Relaxed structures from a DFT study of these cases:
- bis(cyclopentadienyl)cobalt adsorbed on a full inhibitor layer of acetylacetone (enol) (bound by Hacac → C5H7O2* + ½ H2; 2.7 per nm²) on bare Co(0001)
- the reaction CoCp2 → C10H9Co* + H* (by C-H scission; CoCp2 = bis(cyclopentadienyl)cobalt) at a full inhibitor layer of acetylacetone (enol) (bound by Hacac → C5H7O2* + ½ H2; 2.7 per nm²) on bare Co(0001)
- the reaction [C5H7O2]* + CoCp2 → C5H5* + [C5H7O2]Co(C5H5)* (CoCp2 = bis(cyclopentadienyl)cobalt) at a full inhibitor layer of acetylacetone (enol) (bound by Hacac → C5H7O2* + ½ H2; 2.7 per nm²) on bare Co(0001)
- the reaction CoCp2 → Co(C5H5)* + C5H5* (CoCp2 = bis(cyclopentadienyl)cobalt) at a full inhibitor layer of acetylacetone (enol) (bound by Hacac → C5H7O2* + ½ H2; 2.7 per nm²) on bare Co(0001)
- bis(cyclopentadienyl)cobalt adsorbed on a full inhibitor layer of acetylacetone (enol) (bound by Hacac → C5H7O2* + ½ H2; 2.7 per nm²), less one molecule per cell, on bare Co(0001)
- the reaction CoCp2 → C10H9Co* + H* (by C-H scission; CoCp2 = bis(cyclopentadienyl)cobalt) at a full inhibitor layer of acetylacetone (enol) (bound by Hacac → C5H7O2* + ½ H2; 2.7 per nm²), less one molecule per cell, on bare Co(0001)

They can include metastable forms and reference structures, such as a clean host or a free molecule. Learned potentials proposed many of the starting structures, and made any amorphous part.

A slab (C25Co113H31O6, net moment 200.3 μB), relaxed in r2SCAN+rVV10 with the first 56 atoms held:
175
Lattice="13.0347 0 0 -6.5174 11.2884 0 0 0 25" pbc="T T F"
Co 3.724 0.537 6
Co 10.242 0.537 6
Co -0.466 1.344 6
Co 6.052 1.344 6
Co 1.862 2.15 6
Co 8.38 2.15 6
Co 4.19 2.957 6
Co 10.707 2.957 6
Co 0 3.763 6
Co 6.517 3.763 6
Co 2.328 4.569 6
Co 8.845 4.569 6
Co -1.862 5.375 6
Co 4.655 5.375 6
Co 0.465 6.182 6
Co 6.983 6.182 6
Co -3.724 6.988 6
Co 2.793 6.988 6
Co -1.397 7.794 6
Co 5.121 7.794 6
Co 0.931 8.601 6
Co 7.448 8.601 6
Co -3.259 9.407 6
Co 3.259 9.407 6
Co -0.931 10.213 6
Co 5.586 10.213 6
Co -5.121 11.02 6
Co 1.397 11.02 6
Co 5.121 0.269 8.001
Co 11.638 0.269 8.001
Co 0.931 1.075 8.001
Co 7.448 1.075 8.001
Co 3.259 1.881 8.001
Co 9.776 1.881 8.001
Co -0.931 2.688 8.001
Co 5.586 2.688 8.001
Co 1.397 3.494 8.001
Co 7.914 3.494 8.001
Co 3.724 4.3 8.001
Co 10.242 4.3 8.001
Co -0.465 5.107 8.001
Co 6.052 5.107 8.001
Co 1.862 5.913 8.001
Co 8.38 5.913 8.001
Co -2.328 6.719 8.001
Co 4.19 6.719 8.001
Co 0 7.526 8.001
Co 6.517 7.526 8.001
Co -4.19 8.332 8.001
Co 2.328 8.332 8.001
Co -1.862 9.138 8.001
Co 4.655 9.138 8.001
Co 0.466 9.945 8.001
Co 6.983 9.945 8.001
Co -3.724 10.751 8.001
Co 2.793 10.751 8.001
Co 10.252 0.55 10.046
Co -0.48 1.349 10.012
Co 1.891 2.149 10.034
Co 8.394 2.145 10.039
Co 0.001 3.789 10.018
Co 2.348 4.583 10.047
Co 4.655 5.38 10.048
Co 6.986 6.203 10.045
Co -3.717 6.993 10.018
Co -3.257 9.417 10.017
Co -0.921 10.232 10.048
Co -5.117 11.011 10.045
Co 1.389 11.007 10.028
Co 3.747 0.545 10.112
Co 6.04 1.363 10.058
Co 4.213 2.942 10.132
Co 10.683 2.989 10.082
Co 6.517 3.74 10.06
Co 8.865 4.573 10.066
Co -1.853 5.361 10.085
Co 0.489 6.189 10.139
Co 2.799 6.995 10.065
Co -1.37 7.78 10.054
Co 5.121 7.814 10.093
Co 0.937 8.585 10.108
Co 7.431 8.606 10.061
Co 3.272 9.39 10.083
Co 5.598 10.207 10.12
Co 0.876 1.096 11.895
Co 7.475 1.07 11.92
Co -0.917 2.716 11.905
Co 1.356 3.511 11.898
Co 6.107 5.08 11.92
Co -4.161 8.346 11.927
Co -1.888 9.147 11.897
Co 2.777 10.771 11.913
Co 11.604 0.307 12.014
Co 9.774 1.892 12.023
Co 7.93 3.48 11.959
Co 3.732 4.309 12.012
Co 8.388 5.912 11.958
Co -2.383 6.718 11.958
Co 4.246 6.667 12.011
Co 6.587 7.518 12.043
Co 0.468 9.975 12.01
Co -3.732 10.738 12.004
Co 5.205 0.249 12.087
Co 3.12 1.869 12.127
Co -0.503 5.091 12.071
Co 1.951 5.876 12.08
Co 2.362 8.306 12.066
Co 7.079 9.976 12.081
Co 5.677 2.682 12.201
Co 10.235 4.284 12.246
Co -0.138 7.528 12.159
Co 4.605 9.184 12.158
H -3.283 5.723 13.039
O 3.285 0.41 13.644
O 3.803 3.053 13.575
O 5.13 7.749 13.598
O 0.663 8.77 13.583
O 0.002 6.14 13.69
O 5.221 10.499 13.681
C 9.813 3.132 13.794
C 4.575 0.203 13.987
C 5.459 1.359 14.023
C 1.3 5.907 13.996
C 2.231 7.015 14.021
C 6.406 7.775 14.025
C 1.884 8.414 14.033
C 6.509 10.342 14.05
C 4.991 2.73 14.126
C 7.093 9.041 14.09
H 11.608 1.854 14.275
H 0.535 1.119 14.415
H 6.403 1.178 14.531
C 10.586 2.116 14.5
H 7.858 3.992 14.464
H 3.185 6.793 14.488
H -4.949 8.995 14.53
C 8.626 3.25 14.63
H 0.953 3.894 14.637
H 6.474 5.719 14.558
H -2.172 9.438 14.57
H 2.417 10.39 14.632
C 0.561 0.143 14.914
C 1.542 4.765 14.941
H 7.944 6.617 14.935
C 6.855 6.669 14.926
C -1.704 10.356 14.939
H 2.591 4.481 14.959
C 2.524 9.364 14.995
H 3.583 9.148 15.12
H -0.641 10.163 15.073
H 4.992 4.581 15.18
H -4.923 11.228 15.18
C 5.287 3.546 15.347
H -1.143 5.55 15.349
C 9.833 1.537 15.568
C 8.596 2.234 15.638
H 6.324 3.506 15.664
H -0.048 0.211 15.825
H -2.152 10.606 15.911
Co 10.125 3.477 15.971
H 1.234 5.065 15.95
H 6.491 6.831 15.951
H 2.02 9.285 15.968
H 10.158 0.733 16.212
H 4.67 3.153 16.166
C -1.642 5.082 16.187
H -3.571 6.187 16.282
H 7.814 2.059 16.363
C -2.938 5.403 16.665
H -0.254 3.428 16.776
C -1.185 3.952 16.929
C 9.763 4.5 17.724
C 10.854 3.61 17.896
H 8.832 4.478 18.269
H 10.9 2.784 18.588

A slab (C25Co113H31O6, net moment 200.8 μB), relaxed in r2SCAN+rVV10 with the first 56 atoms held:
175
Lattice="13.0347 0 0 -6.5174 11.2884 0 0 0 25" pbc="T T F"
Co 3.724 0.537 6
Co 10.242 0.537 6
Co -0.466 1.344 6
Co 6.052 1.344 6
Co 1.862 2.15 6
Co 8.38 2.15 6
Co 4.19 2.957 6
Co 10.707 2.957 6
Co 0 3.763 6
Co 6.517 3.763 6
Co 2.328 4.569 6
Co 8.845 4.569 6
Co -1.862 5.375 6
Co 4.655 5.375 6
Co 0.465 6.182 6
Co 6.983 6.182 6
Co -3.724 6.988 6
Co 2.793 6.988 6
Co -1.397 7.794 6
Co 5.121 7.794 6
Co 0.931 8.601 6
Co 7.448 8.601 6
Co -3.259 9.407 6
Co 3.259 9.407 6
Co -0.931 10.213 6
Co 5.586 10.213 6
Co -5.121 11.02 6
Co 1.397 11.02 6
Co 5.121 0.269 8.001
Co 11.638 0.269 8.001
Co 0.931 1.075 8.001
Co 7.448 1.075 8.001
Co 3.259 1.881 8.001
Co 9.776 1.881 8.001
Co -0.931 2.688 8.001
Co 5.586 2.688 8.001
Co 1.397 3.494 8.001
Co 7.914 3.494 8.001
Co 3.724 4.3 8.001
Co 10.242 4.3 8.001
Co -0.465 5.107 8.001
Co 6.052 5.107 8.001
Co 1.862 5.913 8.001
Co 8.38 5.913 8.001
Co -2.328 6.719 8.001
Co 4.19 6.719 8.001
Co 0 7.526 8.001
Co 6.517 7.526 8.001
Co -4.19 8.332 8.001
Co 2.328 8.332 8.001
Co -1.862 9.138 8.001
Co 4.655 9.138 8.001
Co 0.466 9.945 8.001
Co 6.983 9.945 8.001
Co -3.724 10.751 8.001
Co 2.793 10.751 8.001
Co 10.243 0.543 10.041
Co -0.472 1.357 10.027
Co 6.039 1.35 10.032
Co 1.89 2.145 10.04
Co -0.004 3.774 10.025
Co 4.66 5.351 10.026
Co 6.988 6.182 10.034
Co -3.729 6.994 10.015
Co 2.788 6.99 10.029
Co -1.367 7.798 10.045
Co -3.255 9.425 10.02
Co 1.395 11.003 10.018
Co 3.744 0.543 10.127
Co 8.395 2.179 10.073
Co 4.211 2.938 10.14
Co 10.696 2.967 10.074
Co 6.535 3.735 10.08
Co 2.345 4.586 10.058
Co 8.849 4.563 10.085
Co -1.857 5.371 10.057
Co 0.488 6.195 10.122
Co 5.12 7.81 10.056
Co 0.95 8.589 10.13
Co 7.442 8.626 10.063
Co 3.28 9.383 10.064
Co -0.915 10.232 10.062
Co 5.601 10.201 10.109
Co -5.12 11.004 10.073
Co 0.864 1.082 11.91
Co 7.466 1.067 11.891
Co 1.358 3.522 11.893
Co 6.069 5.08 11.935
Co 4.22 6.688 11.9
Co -2.389 6.753 11.916
Co 6.534 7.508 11.934
Co -4.179 8.332 11.923
Co -1.911 9.174 11.907
Co 2.805 10.706 11.916
Co 11.633 0.243 11.954
Co 9.793 1.836 12.014
Co -0.919 2.711 11.981
Co 3.717 4.313 12.037
Co -0.467 5.139 12.011
Co 8.359 5.912 11.967
Co 0.455 9.976 12.034
Co -3.749 10.746 12.03
Co 5.191 0.277 12.102
Co 3.1 1.897 12.146
Co 5.669 2.665 12.129
Co 7.955 3.493 12.137
Co 10.28 4.354 12.05
Co 1.936 5.917 12.088
Co 2.395 8.303 12.087
Co 4.673 9.118 12.113
Co -0.15 7.571 12.161
Co 7.013 9.95 12.153
O 3.694 3.142 13.634
O 0.47 8.821 13.642
O 3.204 0.483 13.664
H 9.836 1.087 13.721
O 0.002 6.154 13.661
C 10.903 3.095 13.856
C 4.497 0.307 14.012
C 5.373 1.464 14.043
C 4.948 2.852 14.043
C 1.297 6 14.014
C 2.179 7.157 14.001
C 1.738 8.539 14.009
O 5.133 8.706 14.036
H -1.074 2.874 14.056
C 8.577 2.907 14.078
C 8.929 4.302 14.077
C 10.373 4.424 14.053
C 9.823 2.127 14.171
C 6.384 8.889 14.278
C 7.017 10.178 14.343
H 8.281 5.097 14.43
H -2.104 5.265 14.444
H 7.672 2.531 14.523
H 6.809 6.787 14.454
H 3.143 7.001 14.479
H 6.309 1.266 14.556
H 1.123 3.958 14.634
H -2.234 9.549 14.619
H -4.962 10.158 14.589
H 5.308 4.846 14.718
H 2.098 10.534 14.684
C 12.871 0.055 14.833
O 11.61 0.181 14.83
H 8.203 7.833 14.847
H 1.577 1.317 14.887
C 7.119 7.731 14.912
C 1.551 4.897 14.996
C 2.319 9.508 14.994
C -1.775 10.475 14.98
C 5.442 3.823 15.082
H 3.395 9.395 15.1
H -0.713 10.289 15.124
H 2.614 4.741 15.162
H 6.481 3.679 15.367
C 0.689 1.103 15.486
H 0.11 2.007 15.672
Co 10.498 1.348 15.858
H 1.067 5.155 15.947
H -2.234 10.735 15.943
H 4.828 3.701 15.984
H 6.825 7.706 15.969
H 1.836 9.343 15.967
H 1.04 0.722 16.451
H 9.098 3.529 16.826
H 7.906 1.103 16.917
C 9.565 2.608 17.143
C 8.93 1.318 17.186
C 9.9 0.379 17.607
C 10.91 2.466 17.58
H -1.393 3.255 17.655
H 3.246 10.601 17.697
C 11.127 1.085 17.831
H 12.061 0.635 18.131
